Relaxed structures from a DFT study of the etch step *ZrF2 + HF(g) → *ZrF2-F + H (on 1 O) (HF splitting its H-F bond) on fluorinated monoclinic ZrO2(001), with 7.5 bridging F per nm²

They can include metastable forms and reference structures, such as a clean host or a free molecule. Learned potentials proposed many of the starting structures, and made any amorphous part.

A slab (F16O56Zr32), relaxed in r2SCAN+rVV10 with the first 28 atoms held:
104
Lattice="10.2553 0 0 0 10.4642 0 0 0 27.5" pbc="T T F"
F 4.083 1.177 6
F 9.21 1.177 6
F 4.082 6.41 6.001
F 9.21 6.41 6
O 4.286 3.775 6.25
O 9.414 3.775 6.249
O 4.287 9.007 6.25
O 9.413 9.007 6.25
F 1.43 0.992 6.605
F 6.557 0.99 6.606
F 1.429 6.222 6.605
F 6.558 6.223 6.606
Zr 3.063 4.962 7.159
Zr 8.192 4.962 7.159
Zr 3.063 10.194 7.159
Zr 8.191 10.194 7.16
Zr 0.015 2.413 7.381
Zr 5.142 2.413 7.381
Zr 0.015 7.645 7.381
Zr 5.143 7.645 7.382
O 1.687 3.578 7.772
O 6.816 3.578 7.772
O 1.687 8.81 7.772
O 6.815 8.811 7.773
O 3.662 1.249 8.48
O 8.789 1.249 8.48
O 3.662 6.481 8.479
O 8.79 6.48 8.48
O 4.071 3.919 8.797
O 9.199 3.919 8.796
O 4.071 9.151 8.797
O 9.199 9.151 8.797
O 0.893 1.598 9.277
O 6.02 1.598 9.278
O 0.893 6.83 9.277
O 6.02 6.83 9.278
Zr 2.493 2.8 9.704
Zr 7.62 2.8 9.704
Zr 2.493 8.032 9.704
Zr 7.621 8.033 9.704
Zr 4.766 0.229 10.134
Zr 9.894 0.229 10.134
Zr 4.766 5.461 10.134
Zr 9.893 5.461 10.134
O 1.286 4.241 10.498
O 6.413 4.241 10.499
O 1.285 9.473 10.498
O 6.413 9.473 10.498
O 3.198 1.333 11.087
O 8.326 1.334 11.088
O 3.198 6.566 11.087
O 8.326 6.566 11.087
O 3.653 3.883 11.391
O 8.781 3.884 11.391
O 3.654 9.116 11.391
O 8.781 9.116 11.391
O 0.435 0.973 11.987
O 5.563 0.973 11.987
O 0.436 6.206 11.987
O 5.563 6.205 11.987
Zr 2.089 4.989 12.345
Zr 7.217 4.989 12.345
Zr 2.089 10.221 12.345
Zr 7.217 10.221 12.345
Zr 4.356 2.422 12.776
Zr 9.484 2.422 12.776
Zr 4.356 7.655 12.776
Zr 9.484 7.655 12.776
O 0.843 3.607 13.189
O 5.97 3.607 13.189
O 0.843 8.839 13.189
O 5.97 8.839 13.189
O 2.77 1.302 13.692
O 7.898 1.302 13.693
O 2.77 6.535 13.692
O 7.898 6.534 13.693
O 3.202 3.974 13.991
O 8.33 3.974 13.991
O 3.202 9.206 13.99
O 8.33 9.206 13.991
O 0.015 1.667 14.721
O 5.142 1.667 14.721
O 0.015 6.899 14.722
O 5.142 6.899 14.721
Zr 1.706 2.802 15.091
Zr 6.834 2.802 15.091
Zr 1.706 8.034 15.09
Zr 6.834 8.034 15.091
Zr 3.775 0.27 15.331
Zr 8.903 0.27 15.331
Zr 3.775 5.502 15.331
Zr 8.903 5.502 15.331
F 0.309 4.257 15.841
F 5.436 4.257 15.841
F 0.309 9.489 15.841
F 5.436 9.489 15.841
O 2.549 1.451 16.247
O 7.677 1.451 16.247
O 2.549 6.683 16.247
O 7.678 6.684 16.248
F 2.774 4.04 16.474
F 7.902 4.04 16.474
F 2.774 9.271 16.473
F 7.902 9.272 16.474

A slab (F17HO56Zr32), relaxed in r2SCAN+rVV10 with the first 28 atoms held:
106
Lattice="10.2553 0 0 0 10.4642 0 0 0 27.5" pbc="T T F"
F 4.083 1.177 6
F 9.21 1.177 6
F 4.082 6.41 6.001
F 9.21 6.41 6
O 4.286 3.775 6.25
O 9.414 3.775 6.249
O 4.287 9.007 6.25
O 9.413 9.007 6.25
F 1.43 0.992 6.605
F 6.557 0.99 6.606
F 1.429 6.222 6.605
F 6.558 6.223 6.606
Zr 3.063 4.962 7.159
Zr 8.192 4.962 7.159
Zr 3.063 10.194 7.159
Zr 8.191 10.194 7.16
Zr 0.015 2.413 7.381
Zr 5.142 2.413 7.381
Zr 0.015 7.645 7.381
Zr 5.143 7.645 7.382
O 1.687 3.578 7.772
O 6.816 3.578 7.772
O 1.687 8.81 7.772
O 6.815 8.811 7.773
O 3.662 1.249 8.48
O 8.789 1.249 8.48
O 3.662 6.481 8.479
O 8.79 6.48 8.48
O 4.073 3.918 8.789
O 9.199 3.917 8.791
O 4.074 9.152 8.8
O 9.196 9.15 8.801
O 0.893 1.596 9.273
O 6.019 1.599 9.289
O 0.895 6.83 9.27
O 6.02 6.833 9.276
Zr 2.495 2.795 9.697
Zr 7.622 2.804 9.702
Zr 2.494 8.032 9.7
Zr 7.614 8.042 9.714
Zr 9.893 0.229 10.132
Zr 4.767 5.457 10.122
Zr 9.886 5.466 10.129
Zr 4.781 0.22 10.152
O 1.279 4.238 10.487
O 6.408 4.239 10.493
O 1.292 9.482 10.486
O 6.423 9.476 10.522
O 3.198 1.331 11.1
O 8.321 1.332 11.097
O 3.2 6.559 11.076
O 8.319 6.573 11.091
O 3.648 3.879 11.369
O 8.769 3.885 11.376
O 3.655 9.11 11.394
O 8.793 9.127 11.409
O 0.439 0.973 11.974
O 5.55 0.954 12.027
O 0.434 6.212 11.962
O 5.569 6.207 11.973
Zr 2.086 5.009 12.307
Zr 7.215 4.984 12.34
Zr 2.079 10.215 12.334
Zr 7.253 10.235 12.408
Zr 4.336 2.419 12.768
Zr 9.436 2.39 12.77
Zr 4.39 7.653 12.767
Zr 9.479 7.666 12.784
O 0.811 3.632 13.185
O 5.932 3.612 13.18
O 0.901 8.78 13.151
O 5.997 8.837 13.202
O 2.732 1.3 13.738
O 7.863 1.336 13.711
O 2.804 6.532 13.67
O 7.895 6.538 13.69
O 3.171 3.979 13.939
O 8.309 3.977 13.966
O 3.239 9.213 13.992
O 8.377 9.215 14.044
O 10.248 1.681 14.64
O 0.053 6.813 14.673
O 5.156 6.898 14.716
O 5.038 1.693 14.762
Zr 1.628 2.85 14.978
Zr 6.812 2.781 15.079
Zr 1.727 7.95 15.057
Zr 6.88 8.043 15.086
Zr 3.779 0.207 15.31
Zr 3.814 5.471 15.299
Zr 8.895 5.483 15.314
Zr 8.966 0.324 15.613
F 0.321 4.249 15.84
F 0.331 9.285 15.752
F 5.425 9.503 15.809
F 5.454 4.265 15.859
O 2.57 6.599 16.238
O 7.695 6.665 16.244
O 2.34 1.31 16.318
O 7.479 1.406 16.257
F 2.817 3.895 16.387
F 7.935 3.989 16.445
F 2.8 9.229 16.473
F 7.861 9.236 16.532
H 1.617 0.908 16.846
F 10.08 0.827 17.165

A slab (F17HO56Zr32), relaxed in r2SCAN+rVV10 with the first 28 atoms held:
106
Lattice="10.2553 0 0 0 10.4642 0 0 0 27.5" pbc="T T F"
F 4.083 1.177 6
F 9.21 1.177 6
F 4.082 6.41 6.001
F 9.21 6.41 6
O 4.286 3.775 6.25
O 9.414 3.775 6.249
O 4.287 9.007 6.25
O 9.413 9.007 6.25
F 1.43 0.992 6.605
F 6.557 0.99 6.606
F 1.429 6.222 6.605
F 6.558 6.223 6.606
Zr 3.063 4.962 7.159
Zr 8.192 4.962 7.159
Zr 3.063 10.194 7.159
Zr 8.191 10.194 7.16
Zr 0.015 2.413 7.381
Zr 5.142 2.413 7.381
Zr 0.015 7.645 7.381
Zr 5.143 7.645 7.382
O 1.687 3.578 7.772
O 6.816 3.578 7.772
O 1.687 8.81 7.772
O 6.815 8.811 7.773
O 3.662 1.249 8.48
O 8.789 1.249 8.48
O 3.662 6.481 8.479
O 8.79 6.48 8.48
O 4.072 3.916 8.791
O 9.199 3.919 8.792
O 4.067 9.152 8.801
O 9.205 9.151 8.795
O 0.898 1.595 9.279
O 6.016 1.599 9.279
O 0.891 6.833 9.274
O 6.023 6.83 9.273
Zr 2.497 2.802 9.706
Zr 7.62 2.797 9.695
Zr 2.484 8.041 9.708
Zr 7.624 8.033 9.7
Zr 4.761 0.228 10.14
Zr 9.912 0.222 10.141
Zr 4.768 5.46 10.126
Zr 9.886 5.463 10.128
O 1.281 4.242 10.487
O 6.409 4.237 10.489
O 1.296 9.475 10.523
O 6.415 9.48 10.48
O 3.188 1.332 11.124
O 8.332 1.332 11.085
O 3.193 6.568 11.083
O 8.324 6.565 11.084
O 3.651 3.877 11.375
O 8.769 3.885 11.378
O 3.656 9.124 11.407
O 8.788 9.112 11.381
O 0.44 0.972 12.001
O 5.56 0.963 11.984
O 0.445 6.217 11.965
O 5.552 6.196 11.975
Zr 2.105 5.012 12.308
Zr 7.196 4.98 12.338
Zr 7.214 10.205 12.333
Zr 2.113 10.231 12.402
Zr 9.442 2.406 12.748
Zr 4.345 2.397 12.795
Zr 4.352 7.664 12.78
Zr 9.497 7.653 12.768
O 6.004 8.792 13.15
O 0.804 3.642 13.169
O 5.946 3.604 13.188
O 0.866 8.831 13.194
O 7.874 1.284 13.68
O 2.772 6.539 13.685
O 7.914 6.518 13.678
O 2.732 1.327 13.805
O 3.178 3.992 13.944
O 8.309 3.952 13.981
O 3.244 9.209 14.033
O 8.345 9.193 13.969
O 5.13 1.651 14.683
O 10.234 1.688 14.67
O 5.168 6.84 14.692
O 0.023 6.89 14.709
Zr 1.637 2.859 14.96
Zr 6.825 2.78 15.097
Zr 1.731 8.026 15.082
Zr 6.865 7.989 15.056
Zr 8.904 0.253 15.312
Zr 3.791 5.484 15.312
Zr 8.907 5.488 15.311
Zr 3.868 0.275 15.543
F 5.449 9.36 15.742
F 0.317 4.269 15.837
F 0.309 9.488 15.812
F 5.423 4.219 15.855
O 7.695 1.437 16.235
O 2.557 6.631 16.237
O 7.692 6.654 16.243
O 2.224 1.392 16.342
F 2.783 3.917 16.406
F 7.906 9.249 16.44
F 7.911 4.023 16.462
F 2.726 9.226 16.506
H 2.463 1.629 17.247
F 4.534 0.802 17.276
